Relaxed surfaces of Si3N4 (P6/m)

Miller indices refer to the conventional cell with roughly a = 14.2 Å, c = 2.9 Å. A slab's termination, or an adsorbate's site, needn't be the most stable one. Unless it was free, the lattice is the bulk crystal's, which may come from another functional.

A (10-10) slab with N2Si2 beyond the crystal's formula (26 N and 20 Si atoms, net moment 2 μB), relaxed in r2SCAN:
46
Lattice="2.8908 0 0 0 14.3162 0 0 0 27.275" pbc="T T F"
N 0 9.283 7.128
Si 1.445 6.305 7.571
N 0 5.366 7.932
Si 1.445 9.384 7.863
N 1.445 7.586 8.874
N 1.445 10.389 9.346
Si 0 4.568 9.479
N 1.445 3.649 9.806
Si 0 7.444 9.911
Si 0 10.322 10.267
N 0 5.913 10.607
N 0 8.711 11.049
Si 1.445 3.034 11.473
N 0 11.55 11.49
N 0 2.127 11.748
N 1.445 13.993 11.699
Si 1.445 12.27 12.088
Si 0 0.474 12.25
Si 0 5.448 12.272
N 1.445 4.476 12.45
Si 0 8.501 12.743
N 0 6.817 13.266
N 1.445 9.194 13.442
N 1.445 12.28 13.833
N 0 0.341 14.009
Si 0 12.973 14.532
N 1.445 2.683 14.825
Si 0 1.71 15.003
Si 0 6.684 15.025
Si 1.445 9.204 15.187
N 0 5.031 15.527
N 1.445 7.481 15.576
Si 1.445 4.124 15.801
N 0 9.925 15.785
N 0 12.763 16.226
N 0 1.245 16.668
Si 0 11.152 17.008
Si 0 14.03 17.364
N 1.445 3.509 17.469
Si 0 2.591 17.796
N 1.445 11.086 17.928
N 1.445 13.888 18.401
N 0 1.792 19.343
Si 1.445 12.09 19.412
Si 1.445 0.853 19.704
N 0 12.191 20.147

A (10-10) slab with Si beyond the crystal's formula (28 N and 22 Si atoms), relaxed in r2SCAN:
50
Lattice="2.8908 0 0 0 14.3162 0 0 0 30.961" pbc="T T F"
N 1.445 9.391 6.496
Si 0 9.356 7.206
Si 1.445 5.836 8.878
N 0 9.413 8.946
N 0 5.145 9.695
Si 1.445 9.265 9.86
N 1.445 7.71 10.689
N 1.445 10.411 11.186
Si 0 4.511 11.281
N 1.445 3.607 11.677
Si 0 7.447 11.684
Si 0 10.321 12.156
N 0 5.917 12.368
N 0 8.716 12.88
Si 1.445 3.034 13.336
N 0 11.569 13.336
N 0 2.134 13.643
N 1.445 14.006 13.579
Si 1.445 12.29 13.952
Si 0 0.491 14.141
Si 0 5.467 14.05
N 1.445 4.505 14.269
Si 0 8.505 14.567
N 0 6.828 15.063
N 1.445 9.205 15.271
N 1.445 12.269 15.691
N 0 0.33 15.898
Si 0 12.969 16.394
N 1.445 2.653 16.692
Si 0 6.668 16.82
Si 0 1.691 16.911
Si 1.445 9.184 17.009
N 0 5.024 17.318
N 1.445 7.468 17.382
Si 1.445 4.124 17.626
N 0 9.905 17.625
N 0 12.758 18.081
N 0 1.241 18.593
Si 0 11.153 18.805
N 1.445 3.551 19.284
Si 0 14.027 19.277
Si 0 2.647 19.68
N 1.445 11.063 19.775
N 1.445 13.765 20.272
Si 1.445 12.209 21.101
N 0 2.013 21.266
N 0 12.061 22.015
Si 1.445 1.322 22.083
Si 0 12.118 23.755
N 1.445 12.083 24.466

A (10-10) slab with Si beyond the crystal's formula (52 N and 40 Si atoms, net moment 4 μB), relaxed in r2SCAN:
92
Lattice="2.8908 0 0 0 28.6324 0 0 0 30.961" pbc="T T F"
N 1.445 10.009 6.525
Si 0 9.843 7.224
N 0 9.446 8.906
N 0 23.64 9.012
Si 1.445 20.662 9.429
Si 1.445 23.741 9.747
Si 1.445 9.253 9.826
N 0 19.719 9.783
N 1.445 7.714 10.637
N 1.445 21.93 10.742
N 1.445 10.421 11.142
N 1.445 24.731 11.237
Si 0 4.459 11.284
Si 0 18.911 11.325
Si 0 7.443 11.605
N 1.445 17.988 11.646
N 1.445 3.549 11.699
Si 0 21.783 11.777
Si 0 10.312 12.108
Si 0 24.663 12.159
N 0 5.91 12.309
N 0 20.247 12.463
N 0 8.708 12.824
N 0 23.04 12.924
N 0 11.566 13.292
Si 1.445 17.363 13.309
Si 1.445 3.01 13.374
N 0 25.868 13.397
N 1.445 14.005 13.515
N 0 16.454 13.577
N 1.445 28.307 13.635
N 0 2.119 13.699
Si 1.445 12.282 13.901
Si 0 5.477 14.006
Si 1.445 26.586 14.007
Si 0 14.8 14.074
Si 0 19.77 14.124
Si 0 0.471 14.193
N 1.445 4.516 14.246
N 1.445 18.797 14.296
Si 0 8.515 14.51
Si 0 22.82 14.615
N 0 6.84 15.01
N 0 21.132 15.13
N 1.445 9.218 15.212
N 1.445 23.506 15.32
N 1.445 12.285 15.641
N 1.445 26.573 15.749
N 0 14.658 15.831
N 0 0.318 15.951
Si 0 12.971 16.346
Si 0 27.275 16.451
N 1.445 2.642 16.715
N 1.445 16.994 16.665
Si 0 6.687 16.768
Si 0 16.02 16.837
Si 0 20.99 16.887
Si 0 1.681 16.955
Si 1.445 9.204 16.954
Si 1.445 23.508 17.06
N 0 5.039 17.262
N 1.445 7.483 17.326
N 0 19.336 17.384
N 1.445 21.785 17.446
Si 1.445 4.148 17.587
N 0 9.923 17.564
Si 1.445 18.427 17.652
N 0 24.224 17.67
N 0 12.75 18.037
N 0 27.082 18.138
N 0 15.544 18.498
N 0 1.248 18.652
Si 0 11.128 18.802
Si 0 25.479 18.853
Si 0 14.008 19.184
N 1.445 3.609 19.262
N 1.445 17.802 19.315
Si 0 28.348 19.356
Si 0 16.88 19.636
Si 0 2.699 19.677
N 1.445 11.06 19.724
N 1.445 25.369 19.819
N 1.445 13.861 20.219
N 1.445 28.076 20.324
Si 1.445 26.537 21.135
Si 1.445 12.049 21.214
N 0 16.072 21.178
Si 1.445 15.128 21.532
N 0 12.15 21.949
N 0 26.344 22.055
Si 0 25.948 23.737
N 1.445 25.782 24.436

A (10-10) slab with N2Si3 beyond the crystal's formula (54 N and 42 Si atoms, net moment 2 μB), relaxed in r2SCAN:
96
Lattice="2.8908 0 0 0 28.6324 0 0 0 30.961" pbc="T T F"
N 1.445 9.984 6.537
N 1.445 23.732 6.512
Si 0 9.833 7.239
Si 0 23.692 7.223
N 0 9.466 8.928
Si 1.445 20.177 8.888
N 0 23.748 8.963
N 0 19.479 9.7
Si 1.445 9.275 9.848
Si 1.445 23.596 9.877
N 1.445 7.731 10.654
N 1.445 22.037 10.699
N 1.445 10.435 11.168
N 1.445 24.739 11.206
Si 0 4.479 11.287
Si 0 18.838 11.283
Si 0 7.46 11.62
N 1.445 3.565 11.696
N 1.445 17.932 11.675
Si 0 21.771 11.693
Si 0 10.329 12.135
Si 0 24.643 12.176
N 0 5.922 12.319
N 0 20.239 12.374
N 0 8.718 12.844
N 0 23.035 12.892
N 0 11.571 13.325
Si 1.445 17.354 13.332
Si 1.445 3.02 13.37
N 0 25.883 13.364
N 1.445 14.009 13.57
N 0 16.453 13.637
N 1.445 28.317 13.616
N 0 2.127 13.691
Si 1.445 12.29 13.939
Si 0 5.482 14.012
Si 1.445 26.598 13.987
Si 0 14.808 14.133
Si 0 19.786 14.055
Si 0 0.48 14.183
N 1.445 4.52 14.249
N 1.445 18.822 14.27
Si 0 8.519 14.527
Si 0 22.821 14.579
N 0 6.84 15.024
N 0 21.143 15.072
N 1.445 9.214 15.238
N 1.445 23.52 15.282
N 1.445 12.271 15.679
N 1.445 26.576 15.723
N 0 0.318 15.937
N 0 14.647 15.889
Si 0 12.969 16.382
Si 0 27.272 16.434
N 1.445 2.638 16.712
N 1.445 16.968 16.691
Si 0 6.678 16.778
Si 0 20.982 16.828
Si 0 1.676 16.949
Si 0 16.005 16.906
Si 1.445 9.192 16.974
Si 1.445 23.5 17.022
N 0 5.031 17.27
N 1.445 7.473 17.345
N 0 19.338 17.324
N 1.445 21.782 17.391
Si 1.445 4.138 17.592
N 0 9.908 17.597
Si 1.445 18.437 17.629
N 0 24.22 17.636
N 0 12.755 18.069
N 0 27.073 18.117
N 0 1.236 18.642
N 0 15.551 18.587
Si 0 11.148 18.785
Si 0 25.461 18.826
N 1.445 3.593 19.265
Si 0 14.02 19.268
N 1.445 17.858 19.286
Si 0 28.331 19.341
Si 0 2.679 19.674
Si 0 16.953 19.678
N 1.445 11.052 19.755
N 1.445 25.355 19.793
N 1.445 13.754 20.262
N 1.445 28.059 20.307
Si 1.445 12.194 21.084
Si 1.445 26.516 21.113
N 0 16.311 21.262
N 0 12.043 21.998
N 0 26.324 22.033
Si 1.445 15.614 22.073
Si 0 12.098 23.738
Si 0 25.957 23.722
N 1.445 12.058 24.449
N 1.445 25.806 24.424

A (10-10) slab with N2Si beyond the crystal's formula (94 N and 70 Si atoms, net moment 2 μB), relaxed in r2SCAN:
164
Lattice="5.7816 0 0 0 14.3162 0 0 0 39.2152" pbc="T T F"
N 0 9.375 6.899
N 2.892 9.375 6.899
Si 1.446 9.22 7.704
Si 4.336 9.237 7.714
N 1.446 7.634 8.634
N 4.336 7.675 8.641
N 1.446 10.387 9.12
N 4.336 10.415 9.117
Si 2.903 7.46 9.549
Si 5.77 7.46 9.549
N 1.446 3.356 9.73
Si 1.446 4.973 9.841
Si 2.893 10.299 10.024
Si 5.78 10.299 10.024
N 0.078 5.906 10.302
N 2.813 5.906 10.302
N 2.896 8.699 10.807
N 5.777 8.699 10.807
Si 1.446 2.953 11.34
N 0.001 11.514 11.289
N 2.89 11.514 11.289
N 4.336 13.943 11.58
N 1.446 13.956 11.559
N 2.894 2.101 11.938
N 5.779 2.101 11.938
Si 1.446 12.202 11.885
Si 4.337 12.198 11.891
Si 2.896 5.477 11.971
Si 5.777 5.477 11.971
Si 0.004 0.394 12.138
Si 2.887 0.394 12.139
N 1.446 4.51 12.214
N 4.336 4.535 12.278
Si 4.336 2.87 12.476
Si 0.001 8.519 12.468
Si 2.89 8.519 12.468
N 2.895 6.828 12.985
N 5.778 6.828 12.986
N 1.446 9.181 13.227
N 4.336 9.179 13.228
N 1.446 12.172 13.644
N 4.336 12.162 13.651
N 0 0.191 13.903
N 2.891 0.191 13.903
N 4.336 2.59 14.423
Si 2.892 12.823 14.36
Si 5.78 12.823 14.36
N 1.445 2.57 14.63
Si 0 6.654 14.713
Si 2.891 6.654 14.713
Si 0.043 1.558 14.849
Si 2.848 1.558 14.849
Si 1.445 9.141 14.95
Si 4.336 9.14 14.951
N 0.003 4.97 15.166
N 2.887 4.97 15.166
N 1.445 7.411 15.321
N 4.336 7.41 15.326
Si 1.445 4.084 15.486
Si 4.336 4.115 15.462
N 0 9.838 15.606
N 2.89 9.838 15.606
N 0 12.668 16.051
N 2.892 12.668 16.051
N 2.91 1.198 16.543
N 5.762 1.198 16.543
Si 0 11.073 16.795
Si 2.891 11.073 16.795
N 4.336 3.489 17.08
N 1.445 3.532 17.156
Si 2.896 13.948 17.227
Si 5.777 13.948 17.227
Si 0.006 2.64 17.55
Si 2.885 2.64 17.55
N 1.446 11 17.774
N 4.336 10.993 17.774
N 1.445 13.717 18.186
N 4.336 13.703 18.194
Si 1.445 12.204 19.05
Si 4.336 12.191 19.054
N 2.895 2.276 19.225
N 5.777 2.276 19.225
N 0.004 12.04 19.991
N 2.887 12.04 19.991
Si 1.445 2.125 20.161
Si 4.336 2.112 20.166
N 1.445 0.613 21.021
N 4.336 0.599 21.029
N 1.445 3.323 21.441
N 4.336 3.316 21.441
Si 2.897 11.676 21.665
Si 5.776 11.676 21.665
Si 0.005 0.368 21.988
Si 2.886 0.368 21.988
N 1.445 10.827 22.135
N 4.336 10.785 22.059
Si 0 3.244 22.421
Si 2.891 3.244 22.421
N 0.02 13.119 22.673
N 2.871 13.119 22.672
N 0 1.649 23.165
N 2.89 1.649 23.165
N 0 4.478 23.609
N 2.891 4.478 23.609
Si 4.336 10.233 23.73
Si 1.445 10.201 23.753
N 1.445 6.907 23.889
N 4.336 6.906 23.895
N 2.894 9.346 24.05
N 5.778 9.346 24.05
Si 1.445 5.176 24.264
Si 4.336 5.175 24.265
Si 2.934 12.758 24.367
Si 5.739 12.758 24.367
Si 0 7.663 24.502
Si 2.891 7.663 24.502
N 4.336 11.746 24.586
N 1.445 11.726 24.793
Si 0.001 1.493 24.856
Si 2.889 1.493 24.855
N 0 14.125 25.312
N 2.891 14.125 25.312
N 4.336 2.144 25.571
N 1.445 2.154 25.564
N 1.445 5.137 25.987
N 4.336 5.135 25.988
N 0.004 7.489 26.23
N 2.886 7.489 26.23
Si 2.891 5.797 26.748
Si 5.781 5.797 26.748
Si 1.445 11.446 26.739
N 1.445 9.781 26.937
N 4.336 9.806 27.001
Si 2.894 13.922 27.077
Si 5.778 13.922 27.077
Si 0.005 8.839 27.244
Si 2.886 8.839 27.245
Si 1.445 2.119 27.324
Si 4.336 2.114 27.33
N 0.002 12.216 27.277
N 2.888 12.216 27.277
N 1.445 0.373 27.635
N 4.336 0.36 27.656
N 2.891 2.802 27.926
N 5.78 2.802 27.926
Si 4.336 11.363 27.875
N 0.005 5.617 28.408
N 2.886 5.617 28.408
N 2.968 8.41 28.913
N 5.703 8.41 28.913
Si 0.002 4.018 29.191
Si 2.888 4.018 29.191
Si 4.336 9.343 29.374
N 4.336 10.96 29.485
Si 0.012 6.856 29.666
Si 2.878 6.856 29.666
N 1.445 3.901 30.098
N 4.336 3.93 30.095
N 1.445 6.641 30.574
N 4.336 6.682 30.581
Si 1.445 5.079 31.501
Si 4.336 5.096 31.511
N 0 4.941 32.316
N 2.89 4.941 32.316

A (10-10) slab with N2Si beyond the crystal's formula (54 N and 40 Si atoms, net moment 2 μB), relaxed in r2SCAN:
94
Lattice="5.7816 0 0 0 14.3162 0 0 0 28.9665" pbc="T T F"
N 5.751 7.003 7.339
N 2.86 9.232 7.984
N 5.751 9.416 7.973
Si 1.212 6.33 8.395
Si 4.508 6.33 8.395
N 2.86 5.54 8.622
Si 1.427 9.364 8.737
Si 4.293 9.364 8.737
N 5.751 5.191 8.881
N 1.385 7.608 9.704
N 4.336 7.608 9.704
Si 2.86 4.606 10.228
N 1.415 10.391 10.197
N 4.305 10.391 10.197
Si 5.751 4.51 10.396
N 1.449 3.644 10.658
N 4.271 3.644 10.658
Si 2.86 7.448 10.711
Si 5.751 7.441 10.783
Si 2.86 10.322 11.123
Si 5.751 10.324 11.121
N 2.86 5.918 11.398
N 5.751 5.912 11.479
N 2.86 8.702 11.877
N 5.751 8.718 11.904
Si 1.43 3.034 12.32
Si 4.29 3.034 12.32
N 2.86 11.551 12.342
N 5.751 11.55 12.338
N 2.86 2.119 12.616
N 5.751 2.136 12.586
N 1.41 13.994 12.551
N 4.31 13.994 12.551
Si 1.412 12.273 12.94
Si 4.308 12.273 12.94
Si 2.86 0.468 13.098
Si 5.751 0.485 13.108
Si 5.751 5.448 13.135
Si 2.86 5.453 13.078
N 1.42 4.48 13.292
N 4.3 4.48 13.292
Si 2.86 8.495 13.576
Si 5.751 8.503 13.595
N 2.86 6.813 14.092
N 5.751 6.824 14.117
N 1.419 9.196 14.282
N 4.301 9.196 14.282
N 1.41 12.279 14.685
N 4.31 12.279 14.685
N 2.86 0.334 14.849
N 5.751 0.345 14.875
Si 2.86 12.971 15.372
Si 5.751 12.979 15.39
N 1.409 2.678 15.675
N 4.311 2.678 15.675
Si 2.86 1.71 15.831
Si 5.751 1.705 15.888
Si 2.86 6.673 15.859
Si 5.751 6.69 15.869
Si 1.418 9.201 16.027
Si 4.303 9.201 16.027
N 2.86 5.022 16.381
N 5.751 5.039 16.35
N 1.419 7.48 16.415
N 4.301 7.48 16.415
Si 1.399 4.124 16.647
Si 4.321 4.124 16.647
N 2.86 9.924 16.628
N 5.751 9.923 16.624
N 2.86 12.757 17.063
N 5.751 12.772 17.089
N 2.86 1.246 17.488
N 5.751 1.24 17.569
Si 2.86 11.151 17.846
Si 5.751 11.152 17.844
Si 2.86 14.034 18.183
N 1.38 3.514 18.309
N 4.34 3.514 18.309
Si 5.751 14.026 18.256
Si 2.86 2.648 18.571
Si 5.751 2.552 18.739
N 1.414 11.084 18.77
N 4.306 11.084 18.77
N 1.445 13.867 19.262
N 4.275 13.867 19.262
N 2.86 1.968 20.085
Si 1.402 12.111 20.229
Si 4.318 12.111 20.229
N 5.751 1.618 20.345
Si 1.617 0.828 20.572
Si 4.103 0.828 20.572
N 2.86 12.059 20.993
N 5.751 12.242 20.983
N 2.86 0.155 21.628
